Relaxed surfaces of PdSi5S8Se4Cs2 (I4/mcm)

Miller indices refer to the conventional cell with roughly a = 8.7 Å, c = 35.2 Å. A slab's termination, or an adsorbate's site, needn't be the most stable one. Unless it was free, the lattice is the bulk crystal's, which may come from another functional.

A (110) slab (8 Cs, 4 Pd, 32 S, 16 Se and 20 Si atoms), relaxed in r2SCAN with the first 16 atoms held:
80
Lattice="12.2411 0 0 -6.1206 17.6316 0 0 0 28.6211" pbc="T T F"
S 3.06 1.708 12.886
S 9.181 4.483 12.865
S 3.06 13.149 12.865
S -3.06 15.923 12.886
Se 3.06 7.342 12.995
Se -3.06 10.29 12.995
Cs 0 2.855 14.311
Cs 6.121 2.855 14.311
Cs 0 14.777 14.311
Cs 6.121 14.777 14.311
Se 9.181 7.342 15.626
Se 3.06 10.29 15.626
S 9.181 1.708 15.735
S 3.06 15.923 15.735
S 3.06 4.483 15.756
S -3.06 13.149 15.756
Cs 5.985 0.006 8.77
Cs -5.985 17.626 8.77
Se 3.078 7.34 9.516
Se -3.078 10.292 9.516
S 3.057 1.716 9.62
S 9.161 4.484 9.631
S 3.08 13.147 9.631
S -3.057 15.915 9.62
Si 9.175 3.026 11.231
S 1.446 4.482 11.235
S 4.681 4.475 11.238
Si 9.17 5.87 11.239
Se -1.327 7.342 11.236
Se 1.327 10.289 11.236
Si 3.071 11.761 11.239
S -1.446 13.15 11.235
S 7.56 13.157 11.238
Si 3.067 14.605 11.231
Pd 3.06 0 11.254
Pd 9.181 0 11.307
S 7.554 1.715 11.279
S 10.801 1.722 11.268
Si 3.06 3.018 11.259
Si 3.066 5.864 11.256
Se 7.426 7.342 11.261
Si 3.07 8.815 11.255
Si 9.171 8.816 11.255
Se 4.815 10.289 11.261
Si -3.066 11.768 11.256
Si -3.06 14.614 11.259
S 1.44 15.91 11.268
S 4.687 15.917 11.279
Pd 3.06 0 17.314
S 1.433 1.715 17.342
S -1.433 15.917 17.342
Pd 9.181 0 17.367
S 4.681 1.722 17.353
Si 3.054 3.026 17.39
Si 9.181 3.018 17.362
S -1.44 4.475 17.383
S 7.566 4.482 17.387
Si 3.05 5.87 17.382
Si 9.187 5.864 17.365
Se 1.306 7.342 17.36
Se 4.794 7.342 17.385
Si -3.05 8.815 17.366
Si 3.05 8.816 17.366
Se -1.306 10.289 17.36
Se 7.447 10.289 17.385
Si -3.05 11.761 17.382
Si 3.054 11.768 17.365
S 4.675 13.15 17.387
S 1.44 13.157 17.383
Si -3.054 14.605 17.39
Si 3.061 14.614 17.362
S -4.681 15.91 17.353
S 9.178 1.716 19.001
S 3.04 4.484 18.991
S -3.04 13.147 18.991
S 3.063 15.915 19.001
Se 9.199 7.34 19.105
Se 3.042 10.292 19.105
Cs 12.105 0.006 19.851
Cs 0.136 17.626 19.851

A (110) slab (8 Cs, 4 Pd, 32 S, 16 Se and 20 Si atoms), relaxed in r2SCAN with the first 40 atoms held:
80
Lattice="12.2411 0 0 -6.1206 17.6316 0 0 0 27.3052" pbc="T T F"
Pd 3.06 0 11.25
Pd 9.181 0 11.25
S 7.545 1.708 11.25
S 10.816 1.708 11.25
Si 3.06 2.988 11.25
Si 9.181 2.988 11.25
S 1.445 4.483 11.25
S 4.675 4.483 11.25
Si 3.06 5.871 11.25
Si 9.181 5.871 11.25
Se -1.316 7.342 11.25
Se 7.436 7.342 11.25
Si -3.06 8.816 11.25
Si 3.06 8.816 11.25
Se 1.316 10.29 11.25
Se 4.805 10.29 11.25
Si -3.06 11.761 11.25
Si 3.06 11.761 11.25
S -1.445 13.149 11.25
S 7.566 13.149 11.25
Si -3.06 14.644 11.25
Si 3.06 14.644 11.25
S 1.425 15.923 11.25
S 4.696 15.923 11.25
S 3.06 1.708 12.886
S 9.181 4.483 12.865
S 3.06 13.149 12.865
S -3.06 15.923 12.886
Se 3.06 7.342 12.995
Se -3.06 10.29 12.995
Cs 0 2.855 14.311
Cs 6.121 2.855 14.311
Cs 0 14.777 14.311
Cs 6.121 14.777 14.311
Se 9.181 7.342 15.626
Se 3.06 10.29 15.626
S 9.181 1.708 15.735
S 3.06 15.923 15.735
S 3.06 4.483 15.756
S -3.06 13.149 15.756
Cs 0.032 3.02 8.55
Cs 6.089 3.021 8.551
Cs -0.032 14.612 8.55
Cs 6.152 14.61 8.551
S 3.06 1.775 9.543
Se 3.06 7.336 9.486
Se -3.06 10.296 9.486
S -3.06 15.857 9.543
S 9.182 4.486 9.601
S 3.06 13.146 9.601
Pd 3.06 0 17.228
S 1.422 1.694 17.289
S 4.698 1.694 17.289
S -4.698 15.937 17.289
S -1.422 15.937 17.289
Pd 9.181 0 17.36
Si 3.06 2.968 17.372
Si 9.181 2.985 17.403
S -1.441 4.469 17.364
S 7.562 4.47 17.364
Si 3.06 5.839 17.406
Si 9.181 5.838 17.365
Se 1.32 7.332 17.371
Se 4.8 7.332 17.371
Si -3.06 8.824 17.379
Si 3.06 8.807 17.379
Se -1.32 10.3 17.371
Se 7.441 10.299 17.371
Si -3.06 11.793 17.406
Si 3.06 11.793 17.365
S 1.441 13.162 17.364
S 4.68 13.162 17.364
Si 3.06 14.646 17.403
Si -3.06 14.664 17.372
S 9.181 1.674 18.993
S 3.06 4.437 18.976
S -3.06 13.195 18.976
S 3.061 15.958 18.993
Se 9.181 7.331 19.092
Se 3.06 10.301 19.092

A (100) slab (12 Cs, 6 Pd, 48 S, 24 Se and 30 Si atoms), relaxed in r2SCAN:
120
Lattice="8.6558 0 0 0 35.2631 0 0 0 27.5027" pbc="T T F"
S 3.182 1.713 8.306
S 5.474 15.918 8.306
S 5.474 19.345 8.306
S 3.182 33.55 8.306
S 5.428 4.541 8.376
Se 3.066 7.381 8.442
Se 5.59 10.25 8.442
S 3.228 13.09 8.376
S 3.228 22.173 8.376
Se 5.59 25.013 8.442
Se 3.066 27.882 8.442
S 5.428 30.722 8.376
Cs 0.018 2.948 9.42
Cs 8.638 14.684 9.42
Cs 8.638 20.58 9.42
Cs 0.018 32.315 9.42
Pd 4.344 0 9.458
Si 4.327 2.987 9.465
Si 4.329 14.645 9.465
Pd 4.312 17.632 9.458
Si 4.329 20.618 9.465
Si 4.327 32.277 9.465
Si 4.315 5.866 9.605
Si 4.341 11.766 9.605
Si 4.341 23.497 9.605
Si 4.315 29.397 9.605
Si 4.328 8.816 9.687
Si 4.328 26.447 9.687
S 5.549 1.71 10.566
S 3.107 15.922 10.566
S 3.107 19.341 10.566
S 5.549 33.553 10.566
S 3.173 4.429 10.684
S 5.483 13.202 10.684
S 5.483 22.061 10.684
S 3.173 30.834 10.684
Se 5.528 7.303 10.905
Se 3.127 10.328 10.905
Se 3.127 24.935 10.905
Se 5.528 27.96 10.905
Se 1.223 7.341 12.507
Se 7.433 10.291 12.507
Se 7.433 24.972 12.507
Se 1.223 27.922 12.507
S 1.117 1.707 12.556
S 7.497 4.479 12.626
S 1.159 13.153 12.626
S 7.538 15.925 12.556
S 7.538 19.338 12.556
S 1.159 22.111 12.626
S 7.497 30.784 12.626
S 1.117 33.556 12.556
Pd 0 0 13.751
Cs 4.328 2.718 13.751
Si 0 2.987 13.751
Si 0 5.87 13.751
Si 0 8.816 13.751
Si 0 11.762 13.751
Si 0 14.645 13.751
Cs 4.328 14.913 13.751
Pd 0 17.632 13.751
Cs 4.328 20.35 13.751
Si 0 20.619 13.751
Si 0 23.501 13.751
Si 0 26.447 13.751
Si 0 29.393 13.751
Si 0 32.276 13.751
Cs 4.328 32.545 13.751
S 7.538 1.707 14.947
S 1.159 4.479 14.877
S 7.497 13.153 14.877
S 1.117 15.925 14.947
S 1.117 19.338 14.947
S 7.497 22.111 14.877
S 1.159 30.784 14.877
S 7.538 33.556 14.947
Se 7.433 7.341 14.995
Se 1.223 10.291 14.995
Se 1.223 24.972 14.995
Se 7.433 27.922 14.995
Se 3.127 7.303 16.598
Se 5.528 10.328 16.598
Se 5.528 24.935 16.598
Se 3.127 27.96 16.598
S 5.483 4.429 16.819
S 3.173 13.202 16.819
S 3.173 22.061 16.819
S 5.483 30.834 16.819
S 3.107 1.71 16.937
S 5.549 15.922 16.937
S 5.549 19.341 16.937
S 3.107 33.553 16.937
Si 4.328 8.816 17.816
Si 4.328 26.447 17.816
Si 4.341 5.866 17.898
Si 4.315 11.766 17.898
Si 4.315 23.497 17.898
Si 4.341 29.397 17.898
Pd 4.312 0 18.045
Si 4.329 2.987 18.037
Si 4.327 14.645 18.037
Pd 4.344 17.632 18.045
Si 4.327 20.618 18.037
Si 4.329 32.277 18.037
Cs 8.638 2.948 18.083
Cs 0.018 14.684 18.083
Cs 0.018 20.58 18.083
Cs 8.638 32.315 18.083
S 3.228 4.541 19.127
Se 5.59 7.381 19.06
Se 3.066 10.25 19.06
S 5.428 13.09 19.127
S 5.428 22.173 19.127
Se 3.066 25.013 19.06
Se 5.59 27.882 19.06
S 3.228 30.722 19.127
S 5.474 1.713 19.196
S 3.182 15.918 19.196
S 3.182 19.345 19.196
S 5.474 33.55 19.196
